Relaxed structures: Ti2As

In Ti2As, one Ti atom in 18 (12-fold site) was replaced by Sc, Zr or Nb. All runs used one cell of 27 atoms, in which the atoms and the lattice relaxed.

Sc substituting for Ti (12-fold site) in Ti2As (P31m), 1 in 18, relaxed in r2SCAN:
27
Lattice="-3.4181 5.9203 -3.6053 6.8183 -0.0094 -3.6038 -3.401 -5.9095 -3.6038" pbc="T T T"
Ti 1.376 -2.382 -7.248
Ti -2.802 -0.036 -7.2
As 0.013 -0.023 -7.197
Ti 1.432 2.409 -7.2
Sc 2.53 -4.383 -5.413
As -0.052 -3.916 -5.413
As -3.406 -1.969 -5.406
As 3.417 -1.913 -5.413
Ti -0.874 -1.486 -5.379
Ti -5.079 0.001 -5.411
Ti 1.724 0.014 -5.379
Ti -0.863 1.495 -5.393
As -3.397 1.961 -5.41
As 3.408 1.965 -5.406
As 0 3.922 -5.41
Ti 2.538 4.399 -5.411
Ti -1.998 -3.495 -3.615
Ti 1.366 -2.366 -3.571
Ti -2.765 0.02 -3.608
As -0.006 0.011 -3.58
Ti 4.026 -0.017 -3.615
Ti 1.365 2.404 -3.608
Ti -2.013 3.487 -3.605
As -3.396 5.881 -3.632
Ti -0.862 -1.539 -1.818
Ti 1.764 -0.023 -1.818
Ti -0.874 1.514 -1.797

Sc substituting for Ti (12-fold site) in Ti2As (P31m), 1 in 18, relaxed in PBEsol:
27
Lattice="-3.3958 5.8817 -3.5599 6.7741 -0.0098 -3.5594 -3.3785 -5.8714 -3.5594" pbc="T T T"
Ti 1.368 -2.369 -7.15
Ti -2.785 -0.034 -7.11
As 0.015 -0.025 -7.105
Ti 1.422 2.395 -7.11
Sc 2.514 -4.354 -5.344
As -0.05 -3.894 -5.346
As -3.389 -1.959 -5.337
As 3.397 -1.903 -5.346
Ti -0.874 -1.484 -5.315
Ti -5.041 0.002 -5.341
Ti 1.723 0.015 -5.315
Ti -0.861 1.491 -5.33
As -3.378 1.95 -5.343
As 3.391 1.956 -5.337
As 0 3.9 -5.343
Ti 2.519 4.367 -5.341
Ti -1.986 -3.472 -3.57
Ti -2.75 0.021 -3.563
Ti 4 -0.016 -3.57
Ti 1.357 2.392 -3.563
Ti -2 3.465 -3.563
As -3.372 5.841 -3.583
Ti 1.36 -2.356 -3.531
As -0.004 0.007 -3.542
Ti -0.858 -1.528 -1.796
Ti 1.752 -0.021 -1.796
Ti -0.866 1.501 -1.775

Sc substituting for Ti (12-fold site) in Ti2As (P31m), 1 in 18, relaxed in HSE06:
27
Lattice="-3.3976 5.8849 -3.6008 6.7717 -0.0118 -3.5977 -3.3757 -5.8703 -3.5977" pbc="T T T"
Ti 1.366 -2.366 -7.237
Ti -2.784 -0.033 -7.194
As 0.016 -0.027 -7.188
Ti 1.421 2.394 -7.194
Sc 2.517 -4.36 -5.406
As -0.05 -3.883 -5.404
As -3.377 -1.953 -5.395
As 3.388 -1.898 -5.404
Ti -0.865 -1.469 -5.366
Ti -5.043 0.003 -5.407
Ti 1.705 0.014 -5.366
Ti -0.853 1.478 -5.381
As -3.368 1.95 -5.404
As 3.38 1.948 -5.395
As -0.005 3.892 -5.404
Ti 2.519 4.369 -5.407
Ti -1.982 -3.468 -3.607
Ti 1.356 -2.349 -3.567
Ti -2.746 0.025 -3.601
As -0.007 0.013 -3.565
Ti 3.995 -0.017 -3.607
Ti 1.351 2.391 -3.601
Ti -2.002 3.468 -3.595
As -3.374 5.845 -3.634
Ti -0.859 -1.537 -1.817
Ti 1.76 -0.025 -1.817
Ti -0.873 1.513 -1.796

Zr substituting for Ti (12-fold site) in Ti2As (P31m), 1 in 18, relaxed in r2SCAN:
27
Lattice="-3.434 5.9479 -3.6006 6.8348 -0.0184 -3.5993 -3.4014 -5.9283 -3.5993" pbc="T T T"
Ti 1.387 -2.403 -7.227
As 0.048 -0.083 -7.183
Ti -2.812 -0.008 -7.196
Ti 1.413 2.432 -7.196
Zr 2.556 -4.427 -5.407
As -0.069 -3.91 -5.405
As -3.424 -1.986 -5.401
As 3.421 -1.895 -5.405
Ti -0.897 -1.483 -5.359
Ti -5.054 0.007 -5.407
Ti 1.732 0.035 -5.359
Ti -0.859 1.488 -5.43
As -3.397 1.99 -5.402
As 3.432 1.973 -5.401
As -0.026 3.937 -5.402
Ti 2.521 4.381 -5.407
Ti -2.021 -3.494 -3.603
Ti 1.369 -2.371 -3.579
Ti -2.784 0.037 -3.606
As -0.014 0.025 -3.575
Ti 4.037 0.003 -3.603
Ti 1.36 2.43 -3.606
Ti -2.023 3.503 -3.599
As -3.374 5.844 -3.631
Ti -0.876 -1.547 -1.827
Ti 1.778 -0.015 -1.827
Ti -0.865 1.499 -1.749

Zr substituting for Ti (12-fold site) in Ti2As (P31m), 1 in 18, relaxed in PBEsol:
27
Lattice="-3.4119 5.9096 -3.5546 6.7921 -0.0177 -3.5535 -3.3807 -5.891 -3.5535" pbc="T T T"
Ti 1.377 -2.386 -7.128
As 0.047 -0.081 -7.083
Ti -2.796 -0.009 -7.104
Ti 1.406 2.417 -7.104
Ti -0.86 1.489 -5.361
Zr 2.539 -4.398 -5.335
As -0.067 -3.891 -5.336
As -3.409 -1.973 -5.332
As 3.403 -1.888 -5.336
Ti -0.897 -1.485 -5.292
Ti -5.024 0.007 -5.332
Ti 1.735 0.034 -5.292
As -3.382 1.977 -5.334
As 3.413 1.966 -5.332
As -0.021 3.917 -5.334
Ti 2.506 4.355 -5.332
Ti -2.009 -3.473 -3.559
Ti -2.767 0.039 -3.559
Ti 4.012 0.003 -3.559
Ti 1.35 2.416 -3.559
Ti -2.008 3.478 -3.556
As -3.352 5.806 -3.585
Ti 1.364 -2.362 -3.538
As -0.013 0.023 -3.539
Ti -0.87 -1.536 -1.808
Ti 1.765 -0.015 -1.808
Ti -0.859 1.488 -1.731

Zr substituting for Ti (12-fold site) in Ti2As (P31m), 1 in 18, relaxed in HSE06:
27
Lattice="-3.4066 5.9004 -3.6136 6.771 -0.023 -3.6114 -3.3656 -5.8754 -3.6114" pbc="T T T"
Ti 1.38 -2.391 -7.255
As 0.039 -0.067 -7.211
Ti -2.79 -0.011 -7.223
Ti 1.405 2.411 -7.223
Ti -0.855 1.481 -5.457
Zr 2.53 -4.382 -5.423
As -0.077 -3.886 -5.425
As -3.371 -1.965 -5.417
As 3.404 -1.876 -5.425
Ti -0.863 -1.461 -5.371
Ti -5.015 -0.005 -5.429
Ti 1.696 0.017 -5.371
As 3.387 1.937 -5.417
As -3.37 1.969 -5.421
As -0.02 3.903 -5.421
Ti 2.512 4.34 -5.429
Ti -1.995 -3.466 -3.61
Ti 1.361 -2.358 -3.589
Ti -2.765 0.036 -3.623
Ti 3.999 -0.006 -3.61
As -0.033 0.057 -3.584
Ti 1.351 2.412 -3.623
Ti -2.002 3.468 -3.607
As -3.359 5.819 -3.645
Ti -0.848 -1.53 -1.838
Ti 1.749 -0.03 -1.838
Ti -0.869 1.505 -1.747

Nb substituting for Ti (12-fold site) in Ti2As (P31m), 1 in 18, relaxed in r2SCAN:
27
Lattice="-3.4314 5.9433 -3.5741 6.822 -0.0215 -3.5707 -3.3924 -5.9188 -3.5707" pbc="T T T"
As 0.056 -0.097 -7.174
Ti -2.77 0.076 -7.156
Ti 1.319 2.437 -7.156
Ti 1.393 -2.412 -7.133
Nb 2.562 -4.438 -5.351
As -0.032 -3.917 -5.353
As -3.421 -2.005 -5.36
As 3.408 -1.931 -5.353
Ti -0.895 -1.495 -5.361
Ti -4.993 0.003 -5.358
Ti 1.742 0.028 -5.361
Ti -0.859 1.487 -5.438
As -3.401 2.029 -5.361
As 3.447 1.961 -5.36
As -0.057 3.96 -5.361
Ti 2.494 4.325 -5.358
Ti -2.058 -3.493 -3.552
Ti 1.377 -2.386 -3.591
Ti -2.783 0.033 -3.587
As -0.009 0.016 -3.575
Ti 4.054 0.036 -3.552
Ti 1.363 2.426 -3.587
Ti -2.033 3.521 -3.563
As -3.373 5.842 -3.536
Ti -0.876 -1.504 -1.781
Ti 1.741 0.007 -1.781
Ti -0.847 1.467 -1.706

Nb substituting for Ti (12-fold site) in Ti2As (P31m), 1 in 18, relaxed in PBEsol:
27
Lattice="-3.4063 5.8998 -3.5311 6.7801 -0.017 -3.5282 -3.3753 -5.8803 -3.5282" pbc="T T T"
As 0.051 -0.088 -7.077
Ti -2.757 0.061 -7.069
Ti 1.326 2.418 -7.069
Ti 1.383 -2.396 -7.05
Ti -0.857 1.485 -5.365
Nb 2.543 -4.404 -5.288
As -0.029 -3.894 -5.29
As -3.402 -1.986 -5.295
As 3.387 -1.922 -5.29
Ti -0.893 -1.492 -5.293
Ti -4.971 0.005 -5.292
Ti 1.739 0.027 -5.293
As -3.38 2.008 -5.297
As 3.421 1.953 -5.295
As -0.049 3.931 -5.297
Ti 2.481 4.308 -5.292
Ti -2.04 -3.469 -3.514
Ti 1.371 -2.375 -3.547
Ti -2.768 0.03 -3.54
As -0.009 0.016 -3.534
Ti 4.025 0.032 -3.514
Ti 1.358 2.412 -3.54
Ti -2.015 3.49 -3.521
As -3.351 5.804 -3.504
Ti -0.875 -1.499 -1.765
Ti 1.736 0.008 -1.765
Ti -0.846 1.465 -1.692

Nb substituting for Ti (12-fold site) in Ti2As (P31m), 1 in 18, relaxed in HSE06:
27
Lattice="-3.4053 5.8981 -3.5793 6.7715 -0.0183 -3.5722 -3.3699 -5.8735 -3.5722" pbc="T T T"
As 0.051 -0.089 -10.64
As 0.057 -0.099 -7.206
Ti -2.753 0.066 -7.151
Ti 1.32 2.417 -7.151
Ti 1.383 -2.396 -7.126
Ti -0.858 1.487 -5.484
As -0.059 -3.908 -5.357
As -3.395 -2.008 -5.362
As 3.414 -1.903 -5.357
Ti -0.881 -1.472 -5.377
Ti -4.93 -0.003 -5.359
Ti 1.715 0.027 -5.377
As 3.436 1.936 -5.362
As -3.385 2.032 -5.365
As -0.067 3.948 -5.365
Ti 2.468 4.268 -5.359
Nb 2.527 -4.377 -5.342
Ti -2.041 -3.475 -3.552
Ti 1.367 -2.368 -3.607
Ti -2.765 0.024 -3.611
Ti 4.03 0.03 -3.552
As -0.032 0.056 -3.594
Ti 1.362 2.407 -3.611
Ti -2.014 3.489 -3.565
Ti -0.84 -1.454 -1.772
Ti 1.679 0 -1.772
Ti -0.834 1.445 -1.67
